Relaxed structures from a DFT study of H on S's site in free-standing monolayer GaS

They can include metastable forms and reference structures, such as a clean host or a free molecule. Learned potentials proposed many of the starting structures, and made any amorphous part.

A slab (Ga72HS71, charge -1), relaxed in HSE06:
144
Lattice="21.5908 0 0 -10.7954 18.6982 0 0 0 21" pbc="T T F"
S 17.983 2.046 8.173
S 0.049 2.108 8.183
S 3.621 2.102 8.207
S 7.218 2.081 8.192
S 10.803 2.074 8.193
S 14.39 2.066 8.197
S -1.774 5.169 8.208
S 1.831 5.202 8.207
S 5.431 5.214 8.185
S 9.028 5.207 8.195
S 12.622 5.199 8.211
S 16.22 5.183 8.228
S 0.001 8.292 8.225
S 3.611 8.328 8.192
S 7.223 8.333 8.195
S 10.823 8.328 8.216
S 14.414 8.313 8.239
S -1.816 11.411 8.23
S 1.782 11.413 8.214
S 5.398 11.437 8.194
S 12.605 11.445 8.24
S 9.013 11.45 8.212
S -3.622 14.539 8.23
S -0.028 14.528 8.215
S 3.57 14.527 8.199
S 7.184 14.547 8.198
S 10.798 14.574 8.23
S 1.77 17.644 8.199
S 5.363 17.64 8.193
S -9.007 17.696 8.212
S -5.414 17.671 8.226
S -1.82 17.653 8.214
S 8.964 17.669 8.176
S -3.591 8.28 8.259
S -5.405 11.424 8.259
S -7.221 14.567 8.261
Ga 3.579 0.036 9.291
Ga 7.18 0.012 9.278
Ga 21.561 0.037 9.305
Ga 1.823 3.131 9.329
Ga 5.42 3.133 9.256
Ga 9.011 3.123 9.256
Ga 12.604 3.111 9.263
Ga 16.215 3.084 9.264
Ga 19.805 3.075 9.303
Ga -3.547 6.18 9.312
Ga 0.02 6.199 9.289
Ga 3.623 6.245 9.256
Ga 7.224 6.249 9.254
Ga 10.824 6.243 9.27
Ga 14.428 6.223 9.29
Ga -5.378 9.338 9.319
Ga -1.79 9.329 9.303
Ga 1.8 9.331 9.278
Ga 5.41 9.361 9.257
Ga 9.018 9.371 9.271
Ga 12.617 9.363 9.297
Ga -7.198 12.49 9.32
Ga -3.602 12.464 9.306
Ga -0.016 12.45 9.285
Ga 3.586 12.453 9.267
Ga 7.196 12.478 9.265
Ga 10.803 12.501 9.292
Ga -5.411 15.602 9.304
Ga -1.821 15.577 9.285
Ga 1.776 15.569 9.269
Ga 5.374 15.571 9.26
Ga 8.979 15.618 9.266
Ga -9.017 15.655 9.315
Ga -0.018 18.696 9.266
Ga 3.577 18.685 9.26
Ga 7.173 18.686 9.268
Ga 7.165 0.017 11.741
Ga 5.464 3.147 11.712
Ga 9.024 3.126 11.716
Ga 12.598 3.109 11.723
Ga 16.196 3.071 11.724
Ga 10.83 6.244 11.731
Ga 3.656 6.275 11.713
Ga 7.238 6.257 11.714
Ga 1.797 9.314 11.741
Ga 5.418 9.369 11.717
Ga 9.022 9.375 11.731
Ga -0.02 12.443 11.746
Ga 3.579 12.442 11.728
Ga 7.191 12.474 11.724
Ga -1.829 15.577 11.746
Ga 1.766 15.564 11.73
Ga 5.356 15.551 11.722
Ga 8.957 15.609 11.727
Ga 7.106 18.646 11.745
Ga -0.03 18.695 11.728
Ga 3.55 18.679 11.721
Ga 3.531 0.074 11.755
Ga 21.237 0.373 11.755
Ga 19.935 2.626 11.753
Ga 1.898 3.173 11.812
Ga -3.481 6.072 11.775
Ga 0.03 6.139 11.754
Ga 14.44 6.217 11.751
Ga -5.362 9.314 11.78
Ga -1.787 9.308 11.762
Ga 12.621 9.365 11.758
Ga -7.21 12.515 11.781
Ga -3.606 12.462 11.767
Ga 10.804 12.515 11.752
Ga -5.428 15.615 11.763
Ga -9.078 15.766 11.778
H 0.759 2.51 12.646
S 17.91 2.001 12.819
S 3.728 2.131 12.818
S 7.245 2.098 12.796
S 10.801 2.076 12.792
S 14.367 2.055 12.788
S -1.679 4.923 12.761
S 16.224 5.144 12.807
S 5.455 5.228 12.78
S 9.03 5.207 12.784
S 12.618 5.187 12.796
S 1.908 5.279 12.818
S -3.558 8.219 12.811
S 0.007 8.256 12.805
S 3.639 8.343 12.796
S 7.224 8.334 12.784
S 10.813 8.322 12.803
S 14.409 8.297 12.826
S -5.404 11.424 12.826
S -1.809 11.402 12.822
S 1.784 11.402 12.799
S 5.398 11.433 12.793
S 12.59 11.448 12.827
S 9.001 11.452 12.797
S -3.625 14.549 12.822
S -0.028 14.528 12.804
S 3.559 14.514 12.793
S 7.162 14.533 12.79
S -7.257 14.625 12.812
S 10.767 14.596 12.809
S 1.754 17.641 12.793
S 5.308 17.609 12.8
S 8.888 17.628 12.821
S -5.441 17.694 12.806
S -1.829 17.661 12.799
S -9.171 17.902 12.764

A slab (Ga72HS71, charge +1), relaxed in rev-vdW-DF2:
144
Lattice="21.6599 0 0 -10.83 18.7581 0 0 0 21" pbc="T T F"
S 0.001 2.092 8.096
S 3.615 2.083 8.197
S 14.444 2.089 8.248
S 18.046 2.083 8.198
S -1.804 5.241 8.175
S 1.805 5.241 8.177
S 5.418 5.212 8.234
S 16.242 5.213 8.231
S -3.612 8.349 8.231
S 3.612 8.35 8.23
S 14.44 8.334 8.249
S 0.001 8.369 8.208
S -5.415 11.465 8.247
S -1.807 11.482 8.238
S 1.807 11.482 8.238
S 5.416 11.465 8.248
S -7.217 14.579 8.242
S -3.611 14.598 8.247
S 0 14.603 8.247
S 3.611 14.597 8.245
S 7.217 14.579 8.241
S 10.83 14.565 8.233
S -9.002 17.686 8.19
S -5.409 17.715 8.228
S -1.805 17.724 8.248
S 1.804 17.724 8.247
S 5.409 17.714 8.225
S 9.004 17.686 8.187
S 7.216 2.089 8.252
S 10.829 2.09 8.261
S 9.025 5.209 8.255
S 12.634 5.209 8.254
S 7.22 8.333 8.251
S 10.83 8.329 8.257
S 9.023 11.451 8.251
S 12.637 11.451 8.251
Ga 0 0.017 9.114
Ga -1.793 3.145 9.201
Ga 1.797 3.145 9.205
Ga 3.621 0.001 9.292
Ga 7.222 0.002 9.337
Ga 10.83 0.004 9.347
Ga 14.438 0.003 9.334
Ga 18.04 -0.001 9.289
Ga 5.408 3.133 9.325
Ga 12.637 3.129 9.348
Ga 16.25 3.133 9.32
Ga -3.611 6.264 9.302
Ga 0 6.286 9.277
Ga 3.613 6.265 9.305
Ga 7.221 6.251 9.341
Ga 14.439 6.252 9.339
Ga -5.417 9.38 9.337
Ga -1.805 9.398 9.318
Ga 1.806 9.397 9.319
Ga 5.416 9.38 9.338
Ga 9.025 9.367 9.348
Ga 12.635 9.367 9.347
Ga -3.611 12.513 9.338
Ga 0 12.519 9.335
Ga 3.612 12.513 9.338
Ga 7.22 12.493 9.341
Ga 10.83 12.478 9.34
Ga 14.44 12.493 9.341
Ga -5.413 15.633 9.333
Ga -1.805 15.641 9.342
Ga 1.805 15.64 9.341
Ga 5.413 15.633 9.33
Ga 9.027 15.603 9.312
Ga 12.634 15.602 9.313
Ga 9.023 3.129 9.351
Ga 10.83 6.248 9.351
Ga 10.831 18.452 11.571
Ga 3.593 0.01 11.749
Ga 18.068 0.007 11.745
Ga -1.714 3.183 11.66
Ga 1.711 3.179 11.663
Ga 0 6.298 11.737
Ga 7.207 0.007 11.797
Ga 10.83 0.006 11.807
Ga 14.452 0.007 11.794
Ga 5.354 3.132 11.789
Ga 9.008 3.128 11.812
Ga 12.652 3.128 11.81
Ga 16.302 3.133 11.784
Ga 7.213 6.245 11.803
Ga 10.83 6.244 11.812
Ga 14.447 6.246 11.8
Ga -3.603 6.254 11.765
Ga 3.603 6.255 11.767
Ga -5.412 9.374 11.798
Ga -1.805 9.397 11.779
Ga 1.806 9.396 11.78
Ga 5.412 9.374 11.799
Ga 9.022 9.363 11.809
Ga 12.638 9.363 11.809
Ga -3.613 12.515 11.799
Ga 0 12.519 11.796
Ga 3.613 12.515 11.798
Ga 7.22 12.491 11.802
Ga 10.83 12.471 11.802
Ga 14.44 12.491 11.802
Ga -5.419 15.643 11.793
Ga -1.808 15.644 11.803
Ga 1.808 15.643 11.802
Ga 5.419 15.642 11.79
Ga 9.027 15.581 11.779
Ga 12.633 15.58 11.779
H 0.002 2.576 12.102
S 3.451 2.093 12.827
S 18.207 2.093 12.821
S -1.763 5.19 12.833
S 1.764 5.191 12.831
S 7.165 2.091 12.884
S 10.83 2.09 12.897
S 14.495 2.09 12.882
S 5.382 5.206 12.882
S 9.014 5.208 12.904
S 12.646 5.208 12.902
S 16.277 5.206 12.879
S -3.593 8.325 12.873
S 0 8.346 12.867
S 3.593 8.327 12.876
S 7.209 8.327 12.897
S 10.83 8.328 12.903
S 14.451 8.327 12.896
S -5.411 11.46 12.893
S -1.806 11.471 12.885
S 1.806 11.471 12.885
S 5.412 11.461 12.893
S 9.022 11.453 12.9
S 12.638 11.452 12.9
S -7.226 14.594 12.889
S -3.621 14.604 12.89
S 0 14.602 12.892
S 3.621 14.604 12.89
S 7.226 14.595 12.888
S 10.83 14.573 12.887
S -9.061 17.734 12.852
S -5.455 17.738 12.876
S -1.817 17.729 12.895
S 1.818 17.729 12.893
S 5.455 17.738 12.873
S 9.061 17.735 12.851

A slab (Ga72HS71, net moment 1 μB), relaxed in rev-vdW-DF2:
144
Lattice="21.6599 0 0 -10.83 18.7581 0 0 0 21" pbc="T T F"
S 0.056 2.098 8.108
S 3.642 2.098 8.163
S 7.237 2.091 8.219
S 10.843 2.086 8.236
S 14.454 2.082 8.246
S 18.061 2.066 8.234
S -1.782 5.203 8.224
S 1.829 5.248 8.158
S 5.441 5.225 8.2
S 9.049 5.216 8.225
S 12.656 5.209 8.244
S 16.264 5.198 8.247
S 0.001 8.346 8.213
S 7.238 8.348 8.215
S 10.85 8.339 8.236
S 3.622 8.362 8.2
S -1.815 11.463 8.233
S 1.797 11.47 8.222
S 5.416 11.474 8.213
S 9.034 11.468 8.225
S 12.644 11.462 8.242
S -7.228 14.591 8.24
S -3.622 14.59 8.235
S -0.014 14.591 8.231
S 3.595 14.589 8.224
S 7.21 14.589 8.218
S 10.829 14.592 8.222
S -9.011 17.713 8.184
S -5.416 17.72 8.214
S -1.812 17.718 8.23
S 1.792 17.716 8.231
S 5.395 17.709 8.223
S 8.986 17.706 8.185
S -3.602 8.318 8.251
S 14.456 8.33 8.252
S -5.416 11.456 8.254
Ga -0.01 0.022 9.193
Ga -1.735 3.088 9.247
Ga 3.611 0.028 9.281
Ga 7.213 0.008 9.314
Ga 10.821 0.001 9.325
Ga 5.424 3.139 9.29
Ga 9.036 3.132 9.319
Ga 12.647 3.124 9.334
Ga 16.266 3.116 9.339
Ga 1.85 3.162 9.254
Ga -3.584 6.229 9.338
Ga 14.461 6.244 9.341
Ga 0.033 6.258 9.297
Ga 3.628 6.272 9.275
Ga 7.24 6.263 9.304
Ga 10.849 6.254 9.327
Ga -5.401 9.369 9.346
Ga -1.798 9.378 9.325
Ga 1.808 9.382 9.305
Ga 5.427 9.39 9.301
Ga 9.039 9.384 9.317
Ga 12.65 9.378 9.336
Ga -7.219 12.511 9.34
Ga -3.612 12.509 9.334
Ga -0.009 12.506 9.321
Ga 3.605 12.504 9.311
Ga 7.221 12.506 9.31
Ga 10.835 12.51 9.321
Ga -9.035 15.649 9.316
Ga -5.423 15.643 9.322
Ga -1.818 15.635 9.324
Ga 1.792 15.631 9.321
Ga 5.402 15.626 9.314
Ga 9.018 15.632 9.301
Ga 7.201 18.739 9.324
Ga 3.598 18.751 9.327
Ga 3.548 0.051 11.738
Ga 21.432 0.114 11.673
Ga -1.636 2.854 11.718
Ga 1.803 3.23 11.72
Ga 3.644 6.291 11.735
Ga 7.184 0.014 11.774
Ga 10.805 0.001 11.785
Ga 5.397 3.147 11.753
Ga 9.022 3.133 11.779
Ga 12.645 3.121 11.794
Ga 16.284 3.103 11.8
Ga -3.543 6.165 11.797
Ga 0.025 6.23 11.757
Ga 14.47 6.239 11.802
Ga 7.241 6.263 11.763
Ga 10.849 6.253 11.788
Ga -5.392 9.355 11.807
Ga -1.799 9.368 11.784
Ga 1.804 9.372 11.766
Ga 5.429 9.393 11.76
Ga 9.039 9.385 11.777
Ga 12.652 9.379 11.796
Ga -7.229 12.528 11.8
Ga -3.618 12.511 11.793
Ga -0.014 12.502 11.781
Ga 3.599 12.497 11.771
Ga 7.216 12.502 11.769
Ga 10.835 12.515 11.781
Ga -1.829 15.637 11.784
Ga 1.783 15.627 11.781
Ga 5.391 15.615 11.774
Ga 9.003 15.617 11.761
Ga -5.444 15.658 11.781
Ga 12.583 15.71 11.776
Ga 3.584 18.747 11.786
Ga 7.168 18.72 11.789
H 0.361 2.64 12.295
S 3.561 2.129 12.83
S -1.707 5.031 12.798
S 5.427 5.23 12.841
S -5.48 17.754 12.85
S -9.166 17.868 12.782
S 18.098 2.037 12.873
S 7.198 2.101 12.857
S 10.824 2.086 12.876
S 14.453 2.071 12.88
S 9.035 5.217 12.87
S 12.652 5.206 12.884
S 16.281 5.183 12.892
S 1.863 5.272 12.85
S -3.574 8.28 12.875
S 0.004 8.315 12.859
S 7.229 8.346 12.858
S 10.84 8.34 12.877
S 14.455 8.326 12.892
S 3.629 8.358 12.85
S -5.418 11.462 12.883
S -1.814 11.457 12.877
S 1.795 11.454 12.863
S 5.414 11.467 12.863
S 9.027 11.471 12.866
S 12.633 11.47 12.884
S -7.262 14.641 12.868
S -3.639 14.605 12.876
S -0.023 14.588 12.872
S 3.588 14.577 12.867
S 7.202 14.579 12.863
S 10.815 14.608 12.864
S -1.841 17.725 12.871
S 1.776 17.71 12.877
S 5.371 17.689 12.882
S 8.971 17.685 12.872

A slab (Ga72HS71, charge -1), relaxed in rev-vdW-DF2:
144
Lattice="21.6599 0 0 -10.83 18.7581 0 0 0 21" pbc="T T F"
S 18.043 2.05 8.15
S 0.051 2.114 8.159
S 3.629 2.11 8.182
S 7.241 2.087 8.165
S 10.839 2.08 8.166
S 14.438 2.072 8.172
S -1.779 5.191 8.177
S 1.837 5.214 8.183
S 5.448 5.23 8.158
S 9.057 5.223 8.168
S 12.663 5.215 8.184
S 16.273 5.199 8.2
S -3.602 8.309 8.231
S 0.002 8.32 8.197
S 14.46 8.339 8.212
S 3.623 8.353 8.167
S 7.246 8.359 8.169
S 10.858 8.354 8.189
S -1.82 11.448 8.203
S 1.79 11.45 8.188
S -5.421 11.46 8.231
S 5.416 11.473 8.168
S 9.042 11.486 8.186
S 12.646 11.481 8.213
S -7.241 14.611 8.232
S -3.631 14.584 8.203
S -0.026 14.574 8.189
S 3.583 14.573 8.174
S 7.208 14.594 8.174
S 10.833 14.62 8.202
S -9.029 17.748 8.177
S -5.428 17.726 8.197
S -1.824 17.709 8.187
S 1.778 17.7 8.173
S 5.381 17.696 8.169
S 8.992 17.727 8.151
Ga 3.592 0.034 9.285
Ga 7.205 0.011 9.276
Ga 21.636 0.033 9.307
Ga 1.825 3.138 9.34
Ga 5.435 3.142 9.253
Ga 9.041 3.132 9.255
Ga 12.645 3.12 9.263
Ga 16.27 3.093 9.263
Ga 19.871 3.089 9.306
Ga -3.557 6.201 9.307
Ga 0.02 6.22 9.286
Ga 14.475 6.242 9.288
Ga 3.633 6.262 9.255
Ga 7.246 6.268 9.254
Ga 10.859 6.261 9.269
Ga -5.395 9.367 9.317
Ga -1.794 9.36 9.301
Ga 1.807 9.36 9.277
Ga 5.428 9.389 9.257
Ga 9.047 9.4 9.27
Ga 12.657 9.392 9.295
Ga -7.22 12.529 9.318
Ga -3.612 12.504 9.304
Ga -0.014 12.49 9.284
Ga 3.599 12.492 9.267
Ga 7.22 12.517 9.265
Ga 10.838 12.541 9.29
Ga -1.825 15.627 9.284
Ga 1.783 15.619 9.269
Ga 5.392 15.621 9.262
Ga -9.043 15.704 9.308
Ga -5.426 15.651 9.301
Ga 9.009 15.67 9.265
Ga 3.589 18.744 9.26
Ga 7.196 18.744 9.271
Ga -0.016 18.755 9.266
Ga 7.189 0.016 11.737
Ga 3.546 0.071 11.748
Ga 9.053 3.135 11.713
Ga 12.639 3.118 11.721
Ga 16.251 3.081 11.722
Ga 5.481 3.157 11.708
Ga 0.029 6.161 11.749
Ga 14.487 6.237 11.747
Ga 3.669 6.294 11.709
Ga 7.261 6.277 11.712
Ga 10.866 6.263 11.728
Ga 1.803 9.343 11.739
Ga 5.436 9.399 11.715
Ga 9.052 9.405 11.729
Ga -0.019 12.483 11.744
Ga 3.592 12.481 11.727
Ga 7.215 12.514 11.723
Ga 10.839 12.554 11.749
Ga -1.834 15.626 11.744
Ga 1.773 15.613 11.729
Ga 5.374 15.6 11.721
Ga 8.988 15.66 11.724
Ga 3.562 18.738 11.72
Ga 7.126 18.704 11.746
Ga -0.03 18.754 11.726
Ga 21.317 0.374 11.762
Ga 20.007 2.643 11.762
Ga 1.895 3.177 11.822
Ga -3.493 6.094 11.77
Ga -5.379 9.344 11.777
Ga -1.792 9.338 11.759
Ga 12.661 9.395 11.755
Ga -3.616 12.502 11.764
Ga -7.232 12.554 11.777
Ga -5.444 15.663 11.759
Ga -9.104 15.812 11.771
H 0.747 2.511 12.662
S 17.968 2.007 12.847
S 3.741 2.135 12.839
S 7.269 2.104 12.817
S 10.836 2.082 12.816
S 14.415 2.061 12.811
S -1.684 4.942 12.789
S 5.473 5.244 12.804
S 9.059 5.222 12.807
S 12.66 5.203 12.819
S 16.277 5.161 12.83
S 1.914 5.297 12.84
S -3.569 8.246 12.834
S 0.007 8.283 12.828
S 10.849 8.348 12.826
S 14.455 8.323 12.849
S 3.651 8.368 12.819
S 7.247 8.36 12.808
S -1.814 11.438 12.845
S 1.791 11.437 12.823
S -5.42 11.46 12.85
S 5.416 11.469 12.817
S 9.031 11.488 12.821
S -3.635 14.594 12.845
S -0.027 14.574 12.828
S 3.571 14.559 12.818
S 7.187 14.58 12.813
S 10.803 14.643 12.832
S -7.278 14.671 12.835
S -5.458 17.749 12.828
S -1.834 17.717 12.822
S 1.759 17.697 12.817
S 5.323 17.664 12.826
S 8.917 17.686 12.848
S -9.196 17.956 12.788
S 12.631 11.483 12.85
